Relaxed structures from a DFT study of Ti on Si's site at the Si core of the basal 30° Shockley partial in SiC (P63mc)

They can include metastable forms and reference structures, such as a clean host or a free molecule. Learned potentials proposed many of the starting structures, and made any amorphous part.

The defect in the perfect supercell (C448Si447Ti, charge -1, net moment 1 μB), relaxed in r2SCAN:
896
Lattice="18.6574 -20.1532 -1.5388 18.6574 20.1532 1.5388 0 0 12.3107" pbc="T T T"
Si 17.776 -17.635 -0.009
C 17.758 -15.727 0.011
Si 15.99 -15.114 0.003
Si 21.321 -15.118 -0.003
C 15.988 -13.222 0
C 21.324 -13.225 0.001
Si 14.214 -12.595 0
Si 19.545 -12.599 -0.001
Si 24.876 -12.598 0
C 14.214 -10.699 0
C 19.546 -10.701 0
C 24.877 -10.702 0
Si 10.662 -10.078 0
Si 15.992 -10.079 0
Si 21.322 -10.08 0
Si 26.653 -10.079 0
C 10.662 -8.189 0
C 15.992 -8.189 0
C 21.323 -8.189 0
C 26.653 -8.19 0
Si 7.109 -7.559 0
Si 12.439 -7.558 0
Si 17.769 -7.559 0
Si 23.099 -7.559 0
Si 28.43 -7.558 0
C 7.112 -5.665 0
C 12.441 -5.663 0
C 17.77 -5.663 0
C 23.099 -5.664 0
C 28.428 -5.664 0
Si 5.335 -5.04 0
Si 10.664 -5.04 0
Si 15.993 -5.04 0
Si 21.322 -5.04 0
Si 26.652 -5.04 0
Si 31.983 -5.037 0
C 5.339 -3.154 0
C 10.666 -3.151 0
C 15.994 -3.151 0
C 21.322 -3.151 0
C 26.65 -3.151 0
C 31.979 -3.149 0
Si 3.558 -2.522 0
Si 8.889 -2.52 0
Si 14.217 -2.52 0
Si 19.546 -2.52 0
Si 24.875 -2.52 0
Si 30.204 -2.518 0
C 35.329 -0.682 0.002
C 3.564 -0.628 0
C 8.892 -0.625 0
C 14.218 -0.625 0
C 19.545 -0.625 0
C 24.872 -0.625 0
C 30.195 -0.625 0
Si 5.335 -0.004 0
Si 10.665 -0.002 0
Si 15.993 -0.001 0
Si 21.322 -0.001 0
Si 26.649 -0.001 0
Si 31.974 -0.003 0.001
C 18.658 -18.265 1.541
Si 20.433 -17.639 1.535
C 15.097 -15.737 1.542
C 20.432 -15.739 1.538
Si 18.653 -15.116 1.538
C 13.324 -13.226 1.539
C 18.658 -13.224 1.54
C 23.989 -13.228 1.539
Si 16.88 -12.597 1.538
Si 22.21 -12.598 1.539
C 11.549 -10.701 1.539
C 16.88 -10.7 1.539
C 22.211 -10.701 1.539
Si 13.327 -10.078 1.539
Si 18.658 -10.079 1.539
Si 23.987 -10.079 1.539
C 7.998 -8.19 1.539
C 13.327 -8.189 1.539
C 18.658 -8.189 1.539
C 23.988 -8.19 1.539
C 29.318 -8.19 1.539
Si 9.774 -7.558 1.539
Si 15.104 -7.559 1.539
Si 20.434 -7.559 1.539
Si 25.764 -7.559 1.539
C 9.776 -5.664 1.539
C 15.105 -5.663 1.539
C 20.434 -5.663 1.539
C 25.763 -5.664 1.539
C 31.093 -5.664 1.539
Si 7.999 -5.04 1.539
Si 13.328 -5.04 1.539
Si 18.658 -5.04 1.539
Si 23.987 -5.04 1.539
Si 29.317 -5.039 1.539
C 8.003 -3.152 1.539
C 13.33 -3.151 1.539
C 18.658 -3.151 1.539
C 23.986 -3.151 1.539
C 29.314 -3.151 1.54
Si 6.224 -2.52 1.539
Si 11.553 -2.52 1.539
Si 16.882 -2.52 1.539
Si 22.21 -2.52 1.539
Si 27.539 -2.52 1.539
Si 32.865 -2.516 1.544
C 6.231 -0.626 1.54
C 11.555 -0.625 1.539
C 16.882 -0.625 1.539
C 22.209 -0.625 1.539
C 27.534 -0.625 1.54
Si 8.002 -0.002 1.539
Si 13.329 -0.001 1.539
Si 18.658 -0.001 1.539
Si 23.986 -0.001 1.539
Si 29.312 -0.001 1.541
Si 34.611 -0.001 1.55
C 2.671 1.887 1.54
C 8.001 1.887 1.539
C 13.329 1.887 1.539
C 18.658 1.888 1.539
C 23.986 1.887 1.539
C 29.314 1.888 1.54
C 34.641 1.891 1.543
Si 4.441 2.516 1.539
Si 9.775 2.518 1.539
Si 15.105 2.519 1.539
Si 20.434 2.519 1.539
Si 25.763 2.518 1.539
Si 31.094 2.518 1.54
C 4.445 4.414 1.539
C 9.775 4.413 1.539
C 15.105 4.413 1.539
C 20.434 4.413 1.539
C 25.763 4.413 1.539
C 31.093 4.414 1.539
Si 7.996 5.036 1.539
Si 13.327 5.037 1.539
Si 18.658 5.038 1.539
Si 23.987 5.037 1.539
Si 29.318 5.037 1.539
C 7.997 6.926 1.539
C 13.327 6.926 1.539
C 18.657 6.926 1.539
C 23.987 6.926 1.539
C 29.317 6.926 1.539
Si 11.55 7.557 1.539
Si 16.881 7.558 1.539
Si 22.211 7.557 1.539
Si 27.541 7.556 1.539
C 11.55 9.451 1.539
C 16.881 9.451 1.539
C 22.211 9.451 1.539
C 27.542 9.451 1.539
Si 13.326 10.076 1.539
Si 18.658 10.077 1.539
Si 23.989 10.075 1.539
C 13.325 11.963 1.539
C 18.657 11.964 1.539
C 23.99 11.961 1.539
Si 15.102 12.596 1.539
Si 20.433 12.6 1.539
C 15.1 14.487 1.539
C 20.433 14.495 1.539
Si 18.657 15.139 1.539
C 18.659 17.046 1.539
Si 16.841 17.632 1.539
Ti 18.607 20.013 1.533
C 32.831 -0.623 1.56
Si 2.685 -0.006 1.561
C 0.988 -0.683 1.678
Si 17.77 -17.636 3.075
C 17.766 -15.738 3.079
Si 15.991 -15.117 3.078
Si 21.32 -15.12 3.076
C 15.991 -13.226 3.078
C 21.323 -13.228 3.078
Si 14.215 -12.597 3.077
Si 19.546 -12.597 3.077
Si 24.876 -12.598 3.078
C 14.215 -10.701 3.078
C 19.546 -10.7 3.078
C 24.877 -10.702 3.078
Si 10.662 -10.078 3.078
Si 15.993 -10.079 3.078
Si 21.323 -10.079 3.078
Si 26.653 -10.079 3.078
C 10.662 -8.189 3.078
C 15.992 -8.189 3.078
C 21.323 -8.189 3.078
C 26.652 -8.19 3.078
Si 7.109 -7.558 3.078
Si 12.439 -7.558 3.078
Si 17.769 -7.559 3.078
Si 23.099 -7.559 3.078
Si 28.429 -7.558 3.078
C 7.112 -5.665 3.078
C 12.441 -5.663 3.078
C 17.77 -5.663 3.078
C 23.099 -5.664 3.078
C 28.428 -5.664 3.078
Si 5.334 -5.04 3.077
Si 10.664 -5.04 3.078
Si 15.993 -5.04 3.078
Si 21.322 -5.04 3.077
Si 26.652 -5.04 3.078
Si 31.982 -5.039 3.079
C 5.341 -3.154 3.079
C 10.666 -3.151 3.078
C 15.994 -3.151 3.078
C 21.322 -3.151 3.078
C 26.65 -3.151 3.078
C 31.976 -3.153 3.081
Si 3.564 -2.517 3.078
Si 8.889 -2.52 3.078
Si 14.217 -2.52 3.078
Si 19.546 -2.52 3.078
Si 24.874 -2.52 3.078
Si 30.202 -2.519 3.081
C 3.594 -0.626 3.094
C 8.893 -0.625 3.078
C 14.219 -0.625 3.077
C 19.545 -0.625 3.078
C 24.872 -0.625 3.078
C 30.189 -0.625 3.085
C 35.537 -0.627 3.076
Si 0.017 -0.004 3.085
Si 5.35 -0.002 3.085
Si 10.666 -0.002 3.078
Si 15.994 -0.001 3.078
Si 21.321 -0.001 3.078
Si 26.649 -0.001 3.079
Si 31.964 0.001 3.088
C 5.339 1.888 3.078
C 10.666 1.887 3.078
C 15.994 1.887 3.078
C 21.322 1.887 3.078
C 26.649 1.888 3.078
C 31.976 1.89 3.082
Si 7.11 2.518 3.078
Si 12.44 2.519 3.078
Si 17.77 2.519 3.078
Si 23.098 2.519 3.078
Si 28.428 2.519 3.078
Si 33.758 2.52 3.077
C 7.111 4.414 3.078
C 12.44 4.413 3.078
C 17.769 4.413 3.078
C 23.098 4.413 3.078
C 28.427 4.414 3.078
Si 5.33 5.035 3.077
Si 10.662 5.037 3.078
Si 15.993 5.038 3.078
Si 21.322 5.038 3.078
Si 26.652 5.037 3.078
Si 31.982 5.037 3.079
C 10.662 6.926 3.078
C 15.992 6.926 3.078
C 21.322 6.926 3.078
C 26.652 6.926 3.078
Si 8.884 7.556 3.078
Si 14.215 7.558 3.078
Si 19.546 7.558 3.078
Si 24.876 7.557 3.078
Si 30.207 7.557 3.078
C 8.884 9.451 3.078
C 14.215 9.451 3.078
C 19.546 9.452 3.078
C 24.877 9.45 3.078
Si 10.661 10.075 3.078
Si 15.993 10.077 3.078
Si 21.323 10.077 3.077
Si 26.654 10.075 3.078
C 15.992 11.964 3.078
C 21.323 11.964 3.077
Si 12.438 12.596 3.078
Si 17.77 12.6 3.076
Si 23.102 12.594 3.078
C 17.768 14.494 3.075
C 23.106 14.483 3.078
Si 15.987 15.111 3.082
Si 21.329 15.11 3.078
C 15.98 16.989 3.087
C 21.341 16.986 3.08
Si 19.57 17.634 3.111
C 18.655 -18.263 4.616
Si 20.434 -17.639 4.616
C 15.1 -15.739 4.616
C 20.434 -15.741 4.616
Si 18.655 -15.119 4.616
C 13.325 -13.226 4.617
C 18.658 -13.227 4.616
C 23.989 -13.228 4.616
Si 16.881 -12.597 4.616
Si 22.21 -12.599 4.616
C 11.55 -10.701 4.617
C 16.881 -10.701 4.617
C 22.211 -10.702 4.616
Si 13.327 -10.079 4.617
Si 18.658 -10.079 4.617
Si 23.988 -10.079 4.617
C 7.997 -8.19 4.617
C 13.328 -8.189 4.617
C 18.657 -8.188 4.617
C 23.987 -8.19 4.617
C 29.317 -8.19 4.617
Si 9.774 -7.558 4.617
Si 15.105 -7.559 4.617
Si 20.434 -7.559 4.616
Si 25.764 -7.559 4.617
C 9.776 -5.664 4.617
C 15.105 -5.663 4.617
C 20.434 -5.663 4.616
C 25.763 -5.664 4.617
C 31.092 -5.665 4.617
Si 7.999 -5.04 4.617
Si 13.329 -5.04 4.617
Si 18.658 -5.04 4.616
Si 23.987 -5.04 4.616
Si 29.316 -5.04 4.617
C 8.004 -3.152 4.617
C 13.331 -3.151 4.616
C 18.658 -3.151 4.617
C 23.985 -3.151 4.616
C 29.312 -3.152 4.618
Si 6.226 -2.52 4.617
Si 11.554 -2.52 4.616
Si 16.882 -2.52 4.617
Si 22.21 -2.52 4.616
Si 27.538 -2.52 4.618
Si 32.87 -2.519 4.617
C 0.889 -0.625 4.636
C 6.238 -0.626 4.622
C 11.556 -0.625 4.616
C 16.882 -0.625 4.617
C 22.208 -0.625 4.616
C 27.532 -0.625 4.619
C 32.866 -0.625 4.618
Si 2.67 -0.006 4.616
Si 8.007 -0.002 4.619
Si 13.33 -0.001 4.616
Si 18.658 -0.001 4.617
Si 23.985 -0.001 4.616
Si 29.309 -0.001 4.62
Si 34.65 -0.002 4.614
C 2.668 1.886 4.616
C 8.002 1.888 4.617
C 13.33 1.888 4.616
C 18.658 1.888 4.617
C 23.985 1.888 4.616
C 29.312 1.889 4.618
C 34.646 1.888 4.617
Si 4.443 2.515 4.616
Si 9.776 2.519 4.617
Si 15.105 2.519 4.616
Si 20.434 2.519 4.617
Si 25.762 2.519 4.617
Si 31.092 2.52 4.618
C 4.443 4.412 4.616
C 9.776 4.413 4.617
C 15.105 4.413 4.616
C 20.434 4.413 4.616
C 25.762 4.414 4.616
C 31.091 4.415 4.618
Si 7.997 5.036 4.617
Si 13.328 5.037 4.616
Si 18.657 5.038 4.616
Si 23.987 5.037 4.616
Si 29.317 5.037 4.617
C 7.997 6.926 4.617
C 13.327 6.925 4.616
C 18.657 6.926 4.616
C 23.987 6.926 4.617
C 29.317 6.927 4.617
Si 11.55 7.557 4.617
Si 16.881 7.558 4.617
Si 22.211 7.558 4.616
Si 27.541 7.557 4.617
C 11.55 9.451 4.617
C 16.881 9.451 4.617
C 22.211 9.451 4.616
C 27.542 9.451 4.617
Si 13.326 10.075 4.617
Si 18.657 10.077 4.616
Si 23.988 10.075 4.617
C 13.325 11.962 4.617
C 18.657 11.964 4.616
C 23.99 11.962 4.617
Si 15.102 12.594 4.618
Si 20.435 12.596 4.617
C 15.099 14.484 4.62
C 20.435 14.487 4.617
Si 18.655 15.112 4.62
C 18.653 16.988 4.626
Si 16.881 17.633 4.614
Si 17.77 -17.636 6.158
C 17.766 -15.738 6.153
Si 15.991 -15.117 6.155
Si 21.32 -15.12 6.157
C 15.991 -13.226 6.155
C 21.323 -13.228 6.155
Si 14.215 -12.597 6.156
Si 19.546 -12.597 6.155
Si 24.876 -12.598 6.155
C 14.215 -10.701 6.155
C 19.546 -10.7 6.155
C 24.877 -10.702 6.155
Si 10.662 -10.078 6.155
Si 15.993 -10.079 6.155
Si 21.323 -10.079 6.155
Si 26.653 -10.079 6.155
C 10.663 -8.189 6.155
C 15.992 -8.189 6.155
C 21.323 -8.189 6.155
C 26.652 -8.19 6.155
Si 7.108 -7.558 6.155
Si 12.44 -7.558 6.155
Si 17.769 -7.559 6.155
Si 23.099 -7.559 6.155
Si 28.429 -7.559 6.155
C 7.11 -5.664 6.155
C 12.441 -5.664 6.155
C 17.77 -5.663 6.155
C 23.099 -5.664 6.155
C 28.427 -5.665 6.155
Si 5.332 -5.038 6.155
Si 10.664 -5.04 6.155
Si 15.993 -5.04 6.155
Si 21.322 -5.04 6.155
Si 26.651 -5.04 6.155
Si 31.982 -5.039 6.156
C 5.336 -3.151 6.155
C 10.668 -3.152 6.155
C 15.994 -3.151 6.155
C 21.322 -3.151 6.155
C 26.648 -3.152 6.155
C 31.979 -3.152 6.156
Si 3.556 -2.518 6.155
Si 8.891 -2.52 6.155
Si 14.218 -2.52 6.155
Si 19.546 -2.52 6.155
Si 24.873 -2.52 6.155
Si 30.204 -2.52 6.156
C 3.563 -0.625 6.155
C 8.898 -0.626 6.155
C 14.218 -0.625 6.155
C 19.545 -0.625 6.155
C 24.87 -0.625 6.155
C 30.2 -0.625 6.156
C 35.535 -0.625 6.156
Si 0.002 0 6.155
Si 5.338 -0.003 6.155
Si 10.669 -0.001 6.155
Si 15.994 -0.001 6.155
Si 21.321 -0.001 6.155
Si 26.646 -0.001 6.156
Si 31.982 -0.001 6.156
C 5.336 1.887 6.155
C 10.667 1.888 6.155
C 15.994 1.887 6.155
C 21.321 1.887 6.155
C 26.648 1.888 6.155
C 31.98 1.889 6.156
Si 7.11 2.517 6.155
Si 12.441 2.519 6.155
Si 17.77 2.519 6.155
Si 23.098 2.519 6.155
Si 28.426 2.519 6.155
Si 33.761 2.517 6.155
C 7.109 4.413 6.155
C 12.44 4.413 6.155
C 17.77 4.413 6.155
C 23.098 4.413 6.155
C 28.426 4.414 6.155
Si 5.329 5.034 6.155
Si 10.662 5.037 6.155
Si 15.993 5.037 6.155
Si 21.322 5.038 6.155
Si 26.651 5.037 6.155
Si 31.983 5.037 6.155
C 10.662 6.926 6.155
C 15.992 6.925 6.155
C 21.322 6.926 6.155
C 26.652 6.926 6.155
Si 8.884 7.556 6.155
Si 14.215 7.557 6.155
Si 19.546 7.558 6.155
Si 24.876 7.557 6.155
Si 30.207 7.557 6.155
C 8.884 9.451 6.155
C 14.215 9.45 6.155
C 19.546 9.451 6.155
C 24.877 9.451 6.156
Si 10.661 10.075 6.155
Si 15.992 10.075 6.156
Si 21.323 10.076 6.155
Si 26.654 10.075 6.156
C 15.991 11.961 6.156
C 21.324 11.963 6.156
Si 12.437 12.595 6.156
Si 17.768 12.594 6.156
Si 23.1 12.596 6.155
C 17.766 14.484 6.157
C 23.102 14.489 6.155
Si 15.99 15.114 6.156
Si 21.323 15.117 6.154
C 15.988 17.001 6.156
C 21.325 17.003 6.155
Si 19.544 17.637 6.157
C 18.658 -18.265 7.691
Si 20.433 -17.639 7.698
C 15.097 -15.737 7.691
C 20.432 -15.739 7.695
Si 18.653 -15.115 7.694
C 13.324 -13.226 7.694
C 18.658 -13.223 7.692
C 23.989 -13.228 7.694
Si 16.88 -12.597 7.695
Si 22.21 -12.598 7.694
C 11.549 -10.701 7.694
C 16.88 -10.7 7.694
C 22.211 -10.701 7.694
Si 13.327 -10.078 7.694
Si 18.658 -10.079 7.694
Si 23.987 -10.079 7.694
C 7.997 -8.19 7.694
C 13.327 -8.189 7.694
C 18.658 -8.189 7.694
C 23.988 -8.19 7.694
C 29.317 -8.19 7.694
Si 9.774 -7.558 7.694
Si 15.104 -7.559 7.694
Si 20.434 -7.559 7.694
Si 25.764 -7.559 7.694
C 9.776 -5.664 7.694
C 15.105 -5.663 7.694
C 20.434 -5.663 7.694
C 25.763 -5.664 7.694
C 31.092 -5.665 7.694
Si 7.999 -5.04 7.694
Si 13.329 -5.04 7.694
Si 18.658 -5.04 7.694
Si 23.987 -5.04 7.694
Si 29.316 -5.04 7.694
C 8.004 -3.152 7.693
C 13.331 -3.151 7.694
C 18.658 -3.151 7.694
C 23.985 -3.151 7.694
C 29.312 -3.152 7.693
Si 6.226 -2.52 7.693
Si 11.554 -2.52 7.694
Si 16.882 -2.52 7.694
Si 22.21 -2.52 7.694
Si 27.538 -2.52 7.694
Si 32.87 -2.519 7.694
C 0.889 -0.625 7.674
C 6.238 -0.626 7.688
C 11.556 -0.625 7.695
C 16.882 -0.625 7.694
C 22.208 -0.625 7.694
C 27.532 -0.625 7.692
C 32.866 -0.625 7.693
Si 2.671 -0.006 7.694
Si 8.007 -0.002 7.691
Si 13.33 -0.001 7.695
Si 18.658 -0.001 7.694
Si 23.985 -0.001 7.694
Si 29.309 -0.001 7.691
Si 34.65 -0.002 7.697
C 2.668 1.886 7.694
C 8.002 1.888 7.694
C 13.33 1.888 7.694
C 18.658 1.887 7.694
C 23.985 1.887 7.694
C 29.312 1.889 7.693
C 34.646 1.889 7.694
Si 4.443 2.515 7.695
Si 9.776 2.519 7.694
Si 15.105 2.519 7.694
Si 20.434 2.519 7.694
Si 25.762 2.519 7.694
Si 31.092 2.52 7.693
C 4.443 4.412 7.694
C 9.776 4.413 7.694
C 15.105 4.413 7.694
C 20.434 4.413 7.694
C 25.763 4.413 7.694
C 31.091 4.415 7.693
Si 7.997 5.036 7.694
Si 13.328 5.037 7.694
Si 18.658 5.038 7.694
Si 23.987 5.037 7.694
Si 29.317 5.037 7.694
C 7.997 6.926 7.694
C 13.327 6.925 7.694
C 18.657 6.925 7.694
C 23.987 6.925 7.694
C 29.317 6.927 7.694
Si 11.55 7.557 7.694
Si 16.881 7.557 7.694
Si 22.211 7.557 7.694
Si 27.541 7.557 7.694
C 16.881 9.45 7.694
C 11.55 9.451 7.694
C 22.211 9.451 7.694
C 27.542 9.451 7.694
Si 13.326 10.075 7.694
Si 18.658 10.075 7.694
Si 23.988 10.076 7.694
C 13.325 11.962 7.694
C 18.658 11.961 7.694
C 23.989 11.964 7.694
Si 15.103 12.595 7.694
Si 20.434 12.597 7.694
C 15.1 14.488 7.694
C 20.434 14.489 7.694
Si 18.655 15.114 7.694
C 18.656 16.998 7.694
Si 16.879 17.634 7.694
Si 17.776 -17.635 9.242
C 17.758 -15.726 9.221
Si 15.99 -15.114 9.23
Si 21.321 -15.118 9.235
C 15.988 -13.222 9.233
C 21.324 -13.225 9.232
Si 14.214 -12.595 9.233
Si 19.545 -12.599 9.234
Si 24.875 -12.598 9.233
C 14.214 -10.699 9.233
C 19.546 -10.701 9.233
C 24.876 -10.702 9.233
Si 10.662 -10.078 9.233
Si 15.992 -10.079 9.233
Si 21.322 -10.08 9.233
Si 26.653 -10.079 9.233
C 10.662 -8.189 9.233
C 15.992 -8.189 9.233
C 21.323 -8.189 9.233
C 26.652 -8.19 9.233
Si 7.109 -7.558 9.233
Si 12.439 -7.558 9.233
Si 17.769 -7.559 9.233
Si 23.099 -7.559 9.233
Si 28.429 -7.558 9.233
C 7.112 -5.665 9.232
C 12.441 -5.663 9.233
C 17.77 -5.663 9.233
C 23.099 -5.664 9.233
C 28.428 -5.664 9.233
Si 5.334 -5.04 9.233
Si 10.664 -5.04 9.233
Si 15.993 -5.04 9.233
Si 21.322 -5.04 9.233
Si 26.652 -5.04 9.233
Si 31.982 -5.039 9.232
C 5.341 -3.154 9.231
C 10.666 -3.151 9.233
C 15.994 -3.151 9.233
C 21.322 -3.151 9.233
C 26.65 -3.151 9.233
C 31.976 -3.153 9.23
Si 3.564 -2.517 9.232
Si 8.889 -2.52 9.233
Si 14.217 -2.52 9.233
Si 19.546 -2.52 9.233
Si 24.874 -2.52 9.233
Si 30.202 -2.519 9.231
C 3.594 -0.626 9.217
C 8.893 -0.625 9.233
C 14.219 -0.625 9.233
C 19.545 -0.625 9.233
C 24.872 -0.625 9.233
C 30.189 -0.625 9.226
C 35.537 -0.627 9.236
Si 0.017 -0.003 9.225
Si 5.35 -0.002 9.225
Si 10.666 -0.002 9.233
Si 15.994 -0.001 9.233
Si 21.321 -0.001 9.233
Si 26.649 -0.001 9.233
Si 31.964 0.001 9.224
C 5.339 1.888 9.232
C 10.666 1.887 9.233
C 15.994 1.887 9.233
C 21.322 1.887 9.233
C 26.649 1.888 9.233
C 31.976 1.89 9.229
Si 7.11 2.518 9.233
Si 12.44 2.519 9.233
Si 17.77 2.519 9.233
Si 23.098 2.519 9.233
Si 28.428 2.519 9.233
Si 33.758 2.52 9.234
C 7.111 4.414 9.232
C 12.44 4.413 9.233
C 17.77 4.413 9.233
C 23.098 4.413 9.233
C 28.427 4.414 9.233
Si 5.33 5.035 9.233
Si 10.662 5.037 9.233
Si 15.993 5.037 9.233
Si 21.322 5.038 9.233
Si 26.652 5.037 9.233
Si 31.982 5.037 9.232
C 10.662 6.926 9.233
C 15.992 6.925 9.233
C 21.322 6.926 9.233
C 26.652 6.926 9.233
Si 8.884 7.556 9.233
Si 14.215 7.557 9.233
Si 19.546 7.558 9.233
Si 24.876 7.557 9.233
Si 30.207 7.557 9.233
C 8.884 9.451 9.233
C 14.215 9.45 9.233
C 19.546 9.451 9.233
C 24.877 9.451 9.233
Si 10.661 10.075 9.233
Si 15.992 10.075 9.233
Si 21.323 10.076 9.233
Si 26.654 10.075 9.233
C 15.991 11.961 9.233
C 21.323 11.963 9.233
Si 12.437 12.595 9.233
Si 17.768 12.594 9.232
Si 23.1 12.596 9.233
C 17.766 14.484 9.231
C 23.102 14.489 9.233
Si 15.99 15.114 9.233
Si 21.323 15.117 9.233
C 15.988 17.001 9.233
C 21.326 17.003 9.233
Si 19.544 17.637 9.231
C 0.991 -0.684 10.63
Si 2.688 -0.006 10.75
C 18.647 -18.182 10.771
Si 20.415 -17.642 10.772
C 15.101 -15.736 10.772
C 20.441 -15.733 10.771
Si 18.653 -15.129 10.771
C 13.324 -13.226 10.772
C 18.656 -13.229 10.772
C 23.989 -13.227 10.772
Si 16.88 -12.598 10.772
Si 22.21 -12.598 10.772
C 11.549 -10.701 10.772
C 16.88 -10.701 10.772
C 22.211 -10.701 10.772
Si 13.326 -10.078 10.772
Si 18.657 -10.079 10.772
Si 23.987 -10.079 10.772
C 7.998 -8.19 10.772
C 13.327 -8.188 10.772
C 18.657 -8.189 10.772
C 23.988 -8.19 10.772
C 29.318 -8.19 10.772
Si 9.774 -7.558 10.772
Si 15.104 -7.559 10.772
Si 20.434 -7.559 10.772
Si 25.764 -7.559 10.772
C 9.776 -5.664 10.772
C 15.105 -5.663 10.772
C 20.434 -5.664 10.772
C 25.763 -5.664 10.772
C 31.093 -5.664 10.772
Si 7.999 -5.04 10.772
Si 13.328 -5.04 10.772
Si 18.658 -5.04 10.772
Si 23.987 -5.04 10.772
Si 29.317 -5.039 10.772
C 8.003 -3.152 10.771
C 13.33 -3.151 10.772
C 18.658 -3.151 10.772
C 23.986 -3.151 10.772
C 29.314 -3.151 10.772
Si 6.224 -2.52 10.771
Si 11.553 -2.52 10.772
Si 16.881 -2.52 10.772
Si 22.21 -2.52 10.772
Si 27.539 -2.52 10.772
Si 32.865 -2.516 10.767
C 6.231 -0.626 10.771
C 11.555 -0.625 10.772
C 16.882 -0.625 10.772
C 22.209 -0.625 10.772
C 27.534 -0.625 10.771
C 32.832 -0.623 10.752
Si 8.002 -0.002 10.772
Si 13.329 -0.001 10.772
Si 18.658 -0.001 10.772
Si 23.986 -0.001 10.772
Si 29.312 -0.001 10.771
Si 34.611 -0.001 10.763
C 2.671 1.887 10.771
C 8.001 1.887 10.772
C 13.329 1.887 10.772
C 18.658 1.887 10.772
C 23.986 1.887 10.772
C 29.314 1.888 10.771
C 34.641 1.892 10.768
Si 4.441 2.517 10.772
Si 9.775 2.518 10.772
Si 15.105 2.519 10.772
Si 20.434 2.519 10.772
Si 25.763 2.518 10.772
Si 31.094 2.518 10.772
C 4.445 4.414 10.771
C 9.775 4.413 10.772
C 15.105 4.413 10.772
C 20.434 4.413 10.772
C 25.763 4.413 10.772
C 31.093 4.414 10.772
Si 7.996 5.036 10.772
Si 13.327 5.037 10.772
Si 18.657 5.038 10.772
Si 23.987 5.037 10.772
Si 29.318 5.037 10.772
C 7.997 6.926 10.772
C 13.327 6.925 10.772
C 18.657 6.926 10.772
C 23.987 6.926 10.772
C 29.317 6.926 10.772
Si 11.55 7.557 10.772
Si 16.881 7.558 10.772
Si 22.211 7.558 10.772
Si 27.541 7.557 10.772
C 11.549 9.451 10.772
C 16.881 9.451 10.772
C 22.211 9.451 10.772
C 27.542 9.451 10.772
Si 13.326 10.075 10.772
Si 18.657 10.077 10.772
Si 23.988 10.075 10.771
C 13.325 11.962 10.772
C 18.657 11.964 10.773
C 23.99 11.962 10.771
Si 15.102 12.594 10.771
Si 20.435 12.596 10.771
C 15.099 14.485 10.769
C 20.435 14.487 10.771
Si 18.655 15.112 10.768
C 18.653 16.988 10.762
Si 16.881 17.633 10.775
C 5.335 1.887 12.311
C 10.665 1.887 12.311
C 15.994 1.887 12.311
C 21.322 1.887 12.311
C 26.65 1.888 12.311
C 31.979 1.888 12.311
Si 7.108 2.517 12.311
Si 12.44 2.519 12.311
Si 17.769 2.519 12.311
Si 23.099 2.519 12.311
Si 28.428 2.518 12.311
Si 33.762 2.518 12.311
C 7.11 4.413 12.311
C 12.44 4.413 12.311
C 17.769 4.413 12.311
C 23.098 4.413 12.311
C 28.428 4.413 12.311
Si 5.33 5.035 12.311
Si 10.662 5.037 12.311
Si 15.993 5.038 12.311
Si 21.322 5.038 12.311
Si 26.653 5.037 12.311
Si 31.985 5.036 12.311
C 10.662 6.926 12.311
C 15.992 6.926 12.311
C 21.322 6.926 12.311
C 26.652 6.925 12.311
Si 8.884 7.556 12.311
Si 14.215 7.557 12.311
Si 19.546 7.558 12.311
Si 24.876 7.557 12.31
Si 30.207 7.556 12.311
C 8.884 9.451 12.311
C 14.215 9.451 12.311
C 19.546 9.452 12.311
C 24.877 9.45 12.31
Si 10.661 10.075 12.311
Si 15.993 10.077 12.311
Si 21.323 10.077 12.311
Si 26.654 10.075 12.311
C 15.992 11.964 12.311
C 21.323 11.964 12.311
Si 12.438 12.596 12.311
Si 17.77 12.6 12.313
Si 23.102 12.593 12.311
C 17.768 14.494 12.313
C 23.106 14.483 12.311
Si 15.987 15.111 12.307
Si 21.33 15.11 12.31
C 15.98 16.989 12.302
C 21.341 16.985 12.308
Si 19.57 17.633 12.278
